Relaxed structures: Y7Pd2Se2

Films of Y7Pd2Se2 with (010) faces were cut to different thicknesses. Each has the bulk's composition, and bare surfaces. Indices refer to the conventional cell of the ordered crystal (Imm2). The in-plane lattice was held at the bulk's, and all atoms relaxed.

The (010) surface of Y7Pd2Se2 (Imm2), 7.6 Å film, relaxed in r2SCAN:
11
Lattice="3.905 0 0 0 9.4574 0 0 0 20.2408" pbc="T T F"
Y 0 5.853 7.043
Pd 1.952 4.02 7.345
Y 0 2.221 8.131
Y 1.952 8.485 8.302
Se 1.952 1.243 10.12
Y 1.952 4.808 10.12
Se 0 7.117 10.12
Y 1.952 8.485 11.938
Y 0 2.221 12.109
Pd 1.952 4.02 12.896
Y 0 5.853 13.197

The (010) surface of Y7Pd2Se2 (Imm2), 7.6 Å film, relaxed in PBEsol:
11
Lattice="3.847 0 0 0 9.2787 0 0 0 20.2408" pbc="T T F"
Y 0 5.787 7.166
Pd 1.923 3.934 7.342
Y 0 2.132 8.114
Y 1.923 8.349 8.37
Se 1.923 1.32 10.12
Y 1.923 4.628 10.12
Se 0 6.95 10.12
Y 1.923 8.349 11.87
Y 0 2.132 12.127
Pd 1.923 3.934 12.899
Y 0 5.787 13.075

The (010) surface of Y7Pd2Se2 (Imm2), 15.2 Å film, relaxed in r2SCAN:
22
Lattice="3.905 0 0 0 9.4574 0 0 0 27.816" pbc="T T F"
Y 0 5.898 7.05
Pd 1.952 4.019 7.264
Y 0 2.264 8.183
Y 1.952 8.612 8.166
Se 0 7.134 9.944
Y 1.952 4.788 10.037
Se 1.952 1.319 10.176
Y 1.952 8.434 11.902
Y 0 2.313 12.169
Y 0 5.695 12.865
Pd 1.952 3.85 13.789
Pd 0 8.579 14.027
Y 1.952 0.967 14.951
Y 1.952 7.042 15.647
Y 0 3.706 15.914
Se 0 6.047 17.64
Y 0 0.059 17.779
Se 1.952 2.405 17.872
Y 1.952 6.993 19.633
Y 0 3.883 19.65
Pd 0 8.748 20.552
Y 1.952 1.169 20.766

The (010) surface of Y7Pd2Se2 (Imm2), 15.2 Å film, relaxed in PBEsol:
22
Lattice="3.847 0 0 0 9.2787 0 0 0 27.816" pbc="T T F"
Y 0 5.807 7.206
Pd 1.923 3.915 7.291
Y 0 2.173 8.222
Y 1.923 8.451 8.291
Se 0 6.967 10.017
Y 1.923 4.623 10.073
Se 1.923 1.362 10.226
Y 1.923 8.308 11.909
Y 0 2.251 12.215
Y 0 5.624 12.844
Pd 1.923 3.818 13.769
Pd 0 8.458 14.047
Y 1.923 0.985 14.972
Y 1.923 6.89 15.601
Y 0 3.668 15.907
Se 0 6.001 17.59
Y 0 9.262 17.743
Se 1.923 2.328 17.799
Y 0 3.812 19.525
Y 1.923 6.812 19.594
Pd 0 8.555 20.525
Y 1.923 1.167 20.61

The (010) surface of Y7Pd2Se2 (Imm2), 22.7 Å film, relaxed in r2SCAN:
33
Lattice="3.905 0 0 0 9.4574 0 0 0 35.3912" pbc="T T F"
Y 0 5.926 7.007
Pd 1.952 4.047 7.221
Y 0 2.295 8.142
Y 1.952 8.646 8.117
Se 0 7.167 9.897
Y 1.952 4.824 9.993
Se 1.952 1.345 10.132
Y 1.952 8.461 11.857
Y 0 2.348 12.126
Y 0 5.737 12.817
Pd 1.952 3.894 13.736
Pd 0 8.547 14.009
Y 1.952 0.968 14.885
Y 1.952 7.019 15.639
Y 0 3.729 15.845
Se 1.952 2.303 17.696
Se 0 6.08 17.696
Y 0 9.416 17.696
Y 0 3.729 19.546
Y 1.952 7.019 19.752
Y 1.952 0.968 20.506
Pd 0 8.547 21.382
Pd 1.952 3.894 21.656
Y 0 5.737 22.574
Y 0 2.348 23.265
Y 1.952 8.461 23.534
Se 1.952 1.345 25.259
Y 1.952 4.824 25.399
Se 0 7.167 25.494
Y 0 2.295 27.249
Y 1.952 8.646 27.274
Pd 1.952 4.047 28.17
Y 0 5.926 28.385

The (010) surface of Y7Pd2Se2 (Imm2), 22.7 Å film, relaxed in PBEsol:
33
Lattice="3.847 0 0 0 9.2787 0 0 0 35.3912" pbc="T T F"
Y 0 5.828 7.205
Pd 1.923 3.936 7.29
Y 0 2.194 8.219
Y 1.923 8.473 8.29
Se 0 6.992 10.017
Y 1.923 4.65 10.072
Se 1.923 1.379 10.224
Y 1.923 8.327 11.911
Y 0 2.277 12.209
Y 0 5.651 12.846
Pd 1.923 3.844 13.768
Pd 0 8.426 14.071
Y 1.923 0.988 14.949
Y 1.923 6.871 15.634
Y 0 3.697 15.89
Se 1.923 2.25 17.696
Se 0 6.035 17.696
Y 0 9.187 17.696
Y 0 3.697 19.501
Y 1.923 6.871 19.757
Y 1.923 0.988 20.442
Pd 0 8.426 21.32
Pd 1.923 3.844 21.623
Y 0 5.651 22.545
Y 0 2.277 23.182
Y 1.923 8.327 23.48
Se 1.923 1.379 25.167
Y 1.923 4.65 25.32
Se 0 6.992 25.374
Y 1.923 8.473 27.101
Y 0 2.194 27.172
Pd 1.923 3.936 28.101
Y 0 5.828 28.186
